Relaxed structures: P4/nmm ThOS(001) on R-3 Ba2BiSbO6(01-12)

5 cells of ThOS(001) on 2 of Ba2BiSbO6(01-12), with [120] along [2-201]; the film is strained by −3.3% and −4.1% in the plane and +3.8% along its normal. The learned potential PET-MAD placed the film on the substrate, for up to three pairs of terminations. DFT then relaxed up to 6 Å on each side of the interface, with the rest of the substrate held and the rest of the film rigid, and the same atoms of each slab alone.

The interface (20 Ba, 10 Bi, 100 O, 40 S, 10 Sb and 40 Th atoms), relaxed in r2SCAN+rVV10:
220
Lattice="6.0145 6.0659 0 -6.0145 6.0659 0 0 0 64" pbc="T T F"
O -2.992 8.901 7.181
O 3.022 8.901 7.181
Ba -0.361 2.922 7.361
Ba -0.361 8.988 7.361
O 1.27 4.339 8.994
O 1.27 10.405 8.994
Sb 2.796 3.008 9.073
O -1.718 4.401 9.134
O 4.297 4.401 9.134
Bi -0.201 6.025 9.088
Bi 5.813 6.025 9.088
Sb 2.796 9.074 9.073
O 1.352 1.627 9.331
O 1.352 7.693 9.331
O -1.719 7.723 9.438
O 4.296 7.723 9.438
O 2.744 3.295 11.061
Ba -3.217 6.058 11.1
Ba 2.797 6.058 11.1
O 2.744 9.361 11.061
Ba -0.191 3.034 11.2
O -0.128 5.795 11.229
Ba -0.191 9.1 11.2
O -0.128 11.861 11.229
O 1.102 1.538 13.065
O -1.702 7.316 13.094
O 4.312 7.316 13.094
O 1.102 7.604 13.065
Bi 2.852 3.033 13.282
Sb -0.155 6.066 13.282
Sb 5.859 6.066 13.282
Bi 2.852 9.099 13.282
O -1.412 4.528 13.499
O -4.622 4.816 13.47
O 1.392 4.816 13.47
O -1.412 10.594 13.499
O -0.152 0.288 15.259
O -0.152 6.354 15.259
Ba -0.139 3.033 15.424
Ba -3.127 6.066 15.411
Ba 2.887 6.066 15.411
Ba -0.139 9.099 15.424
O -3.114 8.811 15.576
O 2.9 8.811 15.576
O -1.853 4.571 17.336
O 4.161 4.571 17.336
O 1.356 4.283 17.365
O 1.356 10.349 17.365
Sb 2.904 3.033 17.553
Bi -0.103 6.066 17.553
Bi 5.911 6.066 17.553
Sb 2.904 9.099 17.553
O -1.563 1.783 17.741
O -1.563 7.849 17.741
O -4.368 7.561 17.77
O 1.647 7.561 17.77
O -3.107 3.321 19.53
O 2.907 3.321 19.53
Ba -0.068 3.033 19.681
Ba -3.094 6.066 19.695
Ba 2.92 6.066 19.695
Ba -0.068 9.099 19.681
O -0.055 5.778 19.846
O -0.055 11.844 19.846
O 1.205 1.538 21.606
O -1.599 7.316 21.635
O 4.415 7.316 21.635
O 1.205 7.604 21.606
Bi 2.955 3.033 21.823
Sb -0.052 6.066 21.823
Sb 5.963 6.066 21.823
Bi 2.955 9.099 21.823
O -1.309 4.528 22.041
O -4.519 4.816 22.012
O 1.496 4.816 22.012
O -1.309 10.594 22.041
O -0.017 0.262 23.885
Ba -0.007 3.041 23.919
O -0.014 6.267 23.882
Ba -0.018 9.082 23.886
Ba -3.036 6.081 24.016
Ba 2.969 6.067 24.022
O -3.181 8.875 24.027
O 2.926 8.865 24.004
O -1.581 10.493 25.622
O -1.593 4.419 25.699
O 1.472 10.48 25.704
O 1.494 4.411 25.849
O -1.539 7.74 25.855
O -1.556 1.688 25.959
Sb 2.975 3.046 26.032
Bi -0.052 6.102 26.029
Bi 5.959 6.084 26.019
O 1.464 7.732 25.985
Sb 2.939 9.117 25.992
O 1.461 1.696 26.134
Ba -0.219 3.106 27.741
Ba -0.086 9.155 27.716
O -3.007 3.214 27.892
O -2.708 9.25 27.91
S -1.85 2.003 30.641
S -3.111 5.666 30.634
S 0.481 6.891 30.558
S -0.685 10.526 30.631
S 1.636 3.241 30.651
Th 2.901 5.661 31.828
Th -1.924 8.078 31.825
Th 1.718 9.304 31.834
Th 0.506 0.809 31.88
Th -0.715 4.447 31.889
O 3.5 3.839 33.218
O 1.102 5.069 33.242
O -1.307 6.275 33.247
O 4.7 6.253 33.249
O 2.302 7.477 33.218
O -0.104 8.688 33.22
O -0.106 2.627 33.286
O -2.514 3.833 33.255
O -4.911 5.042 33.255
O -3.706 7.484 33.258
Th -0.707 10.503 34.65
Th -1.911 2.01 34.669
Th 1.703 3.237 34.666
Th -3.113 5.659 34.672
Th 0.498 6.879 34.656
S 0.497 0.805 35.797
S -0.706 4.444 35.797
S 2.903 5.657 35.797
S -1.909 8.084 35.797
S 1.7 9.297 35.797
S -1.909 2.018 37.711
S 1.7 3.232 37.711
S -3.112 5.658 37.711
S 0.497 6.871 37.711
S -0.706 10.511 37.711
Th 0.497 0.806 38.851
Th -0.706 4.445 38.851
Th 2.903 5.659 38.851
Th -1.909 8.085 38.851
Th 1.7 9.298 38.851
O -0.104 2.627 40.257
O -2.51 3.84 40.262
O 3.505 3.84 40.257
O -4.915 5.053 40.257
O 1.099 5.053 40.262
O -1.307 6.266 40.257
O 4.708 6.266 40.262
O -3.712 7.48 40.262
O 2.302 7.479 40.257
O -0.104 8.693 40.262
Th -1.908 2.02 41.671
Th 1.7 3.233 41.671
Th -3.111 5.659 41.671
Th 0.498 6.872 41.671
Th -0.705 10.512 41.671
S 0.497 0.805 42.809
S -0.706 4.444 42.809
S 2.903 5.657 42.809
S -1.909 8.084 42.809
S 1.7 9.297 42.809
S -1.909 2.018 44.722
S 1.7 3.232 44.722
S -3.112 5.658 44.722
S 0.497 6.871 44.722
S -0.706 10.511 44.722
Th 0.497 0.806 45.862
Th -0.706 4.445 45.862
Th 2.903 5.659 45.862
Th -1.909 8.085 45.862
Th 1.7 9.298 45.862
O -0.104 2.627 47.269
O -2.51 3.84 47.274
O 3.505 3.84 47.269
O -4.915 5.053 47.269
O 1.099 5.053 47.274
O -1.307 6.266 47.269
O 4.708 6.266 47.274
O -3.712 7.48 47.274
O 2.302 7.479 47.269
O -0.104 8.693 47.274
Th -1.908 2.02 48.683
Th 1.7 3.233 48.683
Th -3.111 5.659 48.683
Th 0.498 6.872 48.683
Th -0.705 10.512 48.683
S 0.497 0.805 49.821
S -0.706 4.444 49.821
S 2.903 5.657 49.821
S -1.909 8.084 49.821
S 1.7 9.297 49.821
S -1.909 2.018 51.734
S 1.7 3.232 51.734
S -3.112 5.658 51.734
S 0.497 6.871 51.734
S -0.706 10.511 51.734
Th 0.497 0.806 52.866
Th -0.706 4.446 52.866
Th 2.903 5.659 52.866
Th -1.908 8.085 52.866
Th 1.7 9.299 52.866
O -0.107 2.628 54.265
O -2.513 3.841 54.269
O 3.502 3.841 54.265
O -4.918 5.054 54.265
O 1.096 5.054 54.269
O -1.31 6.268 54.265
O 4.705 6.267 54.269
O -3.716 7.48 54.269
O 2.299 7.481 54.265
O -0.107 8.694 54.269
Th -1.908 2.019 55.657
Th 1.701 3.232 55.657
Th -3.111 5.659 55.657
Th 0.498 6.872 55.657
Th -0.705 10.511 55.657
S 0.499 0.807 56.846
S -0.704 4.447 56.846
S 2.904 5.66 56.846
S -1.907 8.086 56.846
S 1.702 9.299 56.846

The strained slab of P4/nmm ThOS(001) alone (40 O, 40 S and 40 Th atoms), relaxed in r2SCAN+rVV10:
120
Lattice="6.0145 6.0659 0 -6.0145 6.0659 0 0 0 40.32" pbc="T T F"
S -1.916 1.983 7.022
S 1.693 3.196 7.022
S -3.119 5.623 7.022
S 0.49 6.836 7.022
S -0.713 10.475 7.022
Th 0.489 0.769 8.234
Th -0.714 4.409 8.235
Th 2.895 5.622 8.235
Th -1.917 8.048 8.235
Th 1.692 9.262 8.235
O -0.112 2.59 9.644
O -2.517 3.803 9.644
O 3.497 3.803 9.644
O -4.923 5.016 9.644
O 1.091 5.016 9.644
O -1.314 6.229 9.644
O 4.7 6.229 9.644
O -3.72 7.442 9.644
O 2.294 7.443 9.644
O -0.111 8.655 9.644
Th -1.916 1.983 11.045
Th 1.693 3.196 11.045
Th -3.119 5.623 11.045
Th 0.49 6.836 11.045
Th -0.713 10.475 11.045
S 0.49 0.77 12.192
S -0.713 4.41 12.192
S 2.896 5.623 12.192
S -1.916 8.049 12.192
S 1.693 9.262 12.192
S -1.916 1.984 14.105
S 1.693 3.197 14.105
S -3.119 5.623 14.105
S 0.49 6.837 14.105
S -0.713 10.476 14.105
Th 0.49 0.771 15.245
Th -0.713 4.411 15.245
Th 2.896 5.624 15.245
Th -1.915 8.05 15.245
Th 1.693 9.264 15.245
O -0.111 2.592 16.651
O -2.517 3.805 16.657
O 3.498 3.805 16.651
O -4.922 5.018 16.651
O 1.092 5.019 16.657
O -1.314 6.231 16.651
O 4.701 6.232 16.657
O -3.719 7.445 16.657
O 2.295 7.445 16.651
O -0.111 8.658 16.657
Th -1.915 1.985 18.065
Th 1.693 3.198 18.065
Th -3.118 5.625 18.065
Th 0.491 6.838 18.065
Th -0.712 10.477 18.065
S 0.49 0.77 19.204
S -0.713 4.41 19.204
S 2.896 5.623 19.204
S -1.916 8.049 19.204
S 1.693 9.262 19.204
S -1.916 1.984 21.117
S 1.693 3.197 21.117
S -3.119 5.623 21.117
S 0.49 6.837 21.117
S -0.713 10.476 21.117
Th 0.49 0.771 22.257
Th -0.713 4.411 22.257
Th 2.896 5.624 22.257
Th -1.915 8.05 22.257
Th 1.693 9.264 22.257
O -0.111 2.592 23.663
O -2.517 3.805 23.668
O 3.498 3.805 23.663
O -4.922 5.018 23.663
O 1.092 5.019 23.668
O -1.314 6.231 23.663
O 4.701 6.232 23.668
O -3.719 7.445 23.668
O 2.295 7.445 23.663
O -0.111 8.658 23.668
Th -1.915 1.985 25.077
Th 1.693 3.198 25.077
Th -3.118 5.625 25.077
Th 0.491 6.838 25.077
Th -0.712 10.477 25.077
S 0.49 0.77 26.216
S -0.713 4.41 26.216
S 2.896 5.623 26.216
S -1.916 8.049 26.216
S 1.693 9.262 26.216
S -1.916 1.984 28.129
S 1.693 3.197 28.129
S -3.119 5.623 28.129
S 0.49 6.837 28.129
S -0.713 10.476 28.129
Th 0.49 0.772 29.26
Th -0.713 4.411 29.26
Th 2.896 5.625 29.26
Th -1.915 8.051 29.26
Th 1.693 9.264 29.26
O -0.114 2.594 30.659
O -2.52 3.806 30.663
O 3.495 3.807 30.659
O -4.925 5.02 30.659
O 1.089 5.019 30.663
O -1.317 6.233 30.659
O 4.698 6.232 30.663
O -3.723 7.446 30.663
O 2.292 7.446 30.659
O -0.114 8.659 30.663
Th -1.915 1.984 32.052
Th 1.694 3.198 32.052
Th -3.118 5.624 32.052
Th 0.491 6.837 32.052
Th -0.712 10.477 32.052
S 0.492 0.772 33.24
S -0.711 4.412 33.24
S 2.897 5.625 33.24
S -1.914 8.051 33.24
S 1.695 9.265 33.24

The interface (20 Ba, 10 Bi, 100 O, 40 S, 10 Sb and 40 Th atoms), relaxed in r2SCAN+rVV10:
220
Lattice="6.0145 6.0659 0 -6.0145 6.0659 0 0 0 64" pbc="T T F"
O -3.176 8.734 7.187
O 2.839 8.734 7.187
Ba -3.183 6.199 7.362
Ba 2.831 6.199 7.362
O -1.839 4.534 9.047
O 1.449 4.496 9.043
O 4.176 4.534 9.047
O 1.449 10.562 9.043
Sb 2.83 3.022 9.068
Bi -0.179 6.042 9.088
Bi 5.836 6.042 9.088
Sb 2.83 9.088 9.068
O 1.477 1.519 9.395
O -1.808 7.603 9.395
O 1.477 7.585 9.395
O 4.206 7.603 9.395
Ba -0.185 3.008 11.078
O -3.172 3.269 11.062
O 2.843 3.269 11.062
Ba -0.185 9.074 11.078
O -0.163 5.77 11.228
Ba -3.2 6.026 11.209
Ba 2.814 6.026 11.209
O -0.162 11.836 11.228
O 1.102 1.538 13.065
O -1.702 7.316 13.094
O 4.312 7.316 13.094
O 1.102 7.604 13.065
Bi 2.852 3.033 13.282
Sb -0.155 6.066 13.282
Sb 5.859 6.066 13.282
Bi 2.852 9.099 13.282
O -1.412 4.528 13.499
O -4.622 4.816 13.47
O 1.392 4.816 13.47
O -1.412 10.594 13.499
O -0.152 0.288 15.259
O -0.152 6.354 15.259
Ba -0.139 3.033 15.424
Ba -3.127 6.066 15.41
Ba 2.887 6.066 15.41
Ba -0.139 9.099 15.424
O -3.114 8.811 15.575
O 2.9 8.811 15.575
O -1.853 4.571 17.335
O 4.161 4.571 17.335
O 1.356 4.283 17.364
O 1.356 10.349 17.364
Sb 2.904 3.033 17.552
Bi -0.103 6.066 17.552
Bi 5.911 6.066 17.552
Sb 2.904 9.099 17.552
O -1.563 1.783 17.741
O -1.563 7.849 17.741
O -4.368 7.561 17.77
O 1.647 7.561 17.77
O -3.107 3.321 19.529
O 2.907 3.321 19.529
Ba -0.068 3.033 19.681
Ba -3.094 6.066 19.694
Ba 2.92 6.066 19.694
Ba -0.068 9.099 19.681
O -0.055 5.778 19.846
O -0.055 11.844 19.846
O 1.205 1.538 21.606
O -1.599 7.316 21.635
O 4.415 7.316 21.635
O 1.205 7.604 21.606
Bi 2.955 3.033 21.823
Sb -0.052 6.066 21.823
Sb 5.963 6.066 21.823
Bi 2.955 9.099 21.823
O -1.309 4.528 22.04
O -4.519 4.816 22.011
O 1.496 4.816 22.011
O -1.309 10.594 22.04
O -0.023 0.259 23.885
Ba -3.034 6.103 23.903
Ba 2.985 6.105 23.884
O -0.076 6.336 23.879
Ba -0.022 3.054 24.029
O -3.072 8.864 24.029
O 2.945 8.922 24.003
Ba -0.034 9.126 24.041
O -4.418 4.53 25.74
O -1.689 4.54 25.714
O 1.575 4.538 25.66
O 4.327 4.55 25.667
O 4.344 7.624 25.944
Sb 2.958 3.066 26.034
Bi -0.041 6.09 26.013
Bi 5.962 6.089 26.026
O 1.603 7.613 25.952
Sb 2.97 9.101 25.997
O -4.397 7.61 26.075
O -1.68 7.653 26.07
Ba -3.052 5.902 27.734
Ba 2.937 6.035 27.717
O -3.029 3.257 27.89
O 2.939 3.495 27.898
S -0.56 3.04 30.633
S -4.191 4.313 30.647
S 4.264 5.488 30.635
S 0.657 6.661 30.558
S -2.962 7.823 30.643
Th 1.832 4.237 31.824
Th 3.049 7.911 31.836
Th -0.564 9.103 31.829
Th -1.768 5.457 31.889
Th -5.373 6.688 31.882
O 0.047 4.859 33.247
O 2.438 6.072 33.221
O -1.15 7.288 33.242
O 1.236 8.499 33.219
O -2.37 9.707 33.216
O -1.178 1.225 33.256
O 1.244 2.44 33.257
O -2.375 3.643 33.257
O -3.571 6.072 33.287
O 0.023 10.919 33.252
Th -0.565 3.038 34.672
Th -4.183 4.251 34.67
Th 4.237 5.465 34.65
Th 0.645 6.679 34.657
Th -2.966 7.896 34.667
S 1.839 4.253 35.798
S -1.769 5.466 35.798
S -5.378 6.679 35.798
S 3.042 7.892 35.798
S -0.567 9.105 35.798
S -0.567 3.04 37.711
S -4.175 4.253 37.711
S 4.245 5.466 37.711
S 0.636 6.68 37.711
S -2.972 7.893 37.711
Th 1.839 4.254 38.851
Th -1.77 5.467 38.851
Th -5.378 6.68 38.851
Th 3.042 7.893 38.851
Th -0.567 9.107 38.851
O -1.169 1.222 40.263
O 1.237 2.435 40.257
O -2.372 3.648 40.257
O 0.034 4.862 40.263
O -3.575 6.075 40.263
O 2.44 6.074 40.257
O -1.169 7.288 40.257
O 1.237 8.501 40.263
O -2.372 9.714 40.263
O 0.034 10.927 40.257
Th -0.567 3.041 41.671
Th -4.176 4.254 41.671
Th 4.244 5.468 41.671
Th 0.636 6.681 41.671
Th -2.973 7.894 41.671
S 1.839 4.253 42.81
S -1.769 5.466 42.81
S -5.378 6.679 42.81
S 3.042 7.892 42.81
S -0.567 9.105 42.81
S -0.567 3.04 44.723
S -4.175 4.253 44.723
S 4.245 5.466 44.723
S 0.636 6.68 44.723
S -2.972 7.893 44.723
Th 1.839 4.254 45.863
Th -1.77 5.467 45.863
Th -5.378 6.68 45.863
Th 3.042 7.893 45.863
Th -0.567 9.107 45.863
O -1.169 1.222 47.275
O 1.237 2.435 47.269
O -2.372 3.648 47.269
O 0.034 4.862 47.275
O -3.575 6.075 47.275
O 2.44 6.074 47.269
O -1.169 7.288 47.269
O 1.237 8.501 47.275
O -2.372 9.714 47.275
O 0.034 10.927 47.269
Th -0.567 3.041 48.683
Th -4.176 4.254 48.683
Th 4.244 5.468 48.683
Th 0.636 6.681 48.683
Th -2.973 7.894 48.683
S 1.839 4.253 49.822
S -1.769 5.466 49.822
S -5.378 6.679 49.822
S 3.042 7.892 49.822
S -0.567 9.105 49.822
S -0.567 3.04 51.735
S -4.175 4.253 51.735
S 4.245 5.466 51.735
S 0.636 6.68 51.735
S -2.972 7.893 51.735
Th 1.839 4.254 52.866
Th -1.77 5.468 52.866
Th -5.379 6.681 52.866
Th 3.042 7.894 52.866
Th -0.567 9.107 52.866
O -1.165 1.223 54.269
O 1.24 2.436 54.265
O -2.369 3.65 54.265
O 0.037 4.862 54.269
O -3.571 6.075 54.269
O 2.443 6.076 54.265
O -1.166 7.289 54.265
O 1.24 8.502 54.269
O -2.368 9.715 54.269
O 0.037 10.929 54.265
Th -0.568 3.041 55.658
Th -4.176 4.254 55.658
Th 4.244 5.467 55.658
Th 0.635 6.68 55.658
Th -2.974 7.893 55.658
S 1.837 4.255 56.846
S -1.771 5.468 56.846
S -5.38 6.681 56.846
S 3.04 7.894 56.846
S -0.568 9.108 56.846
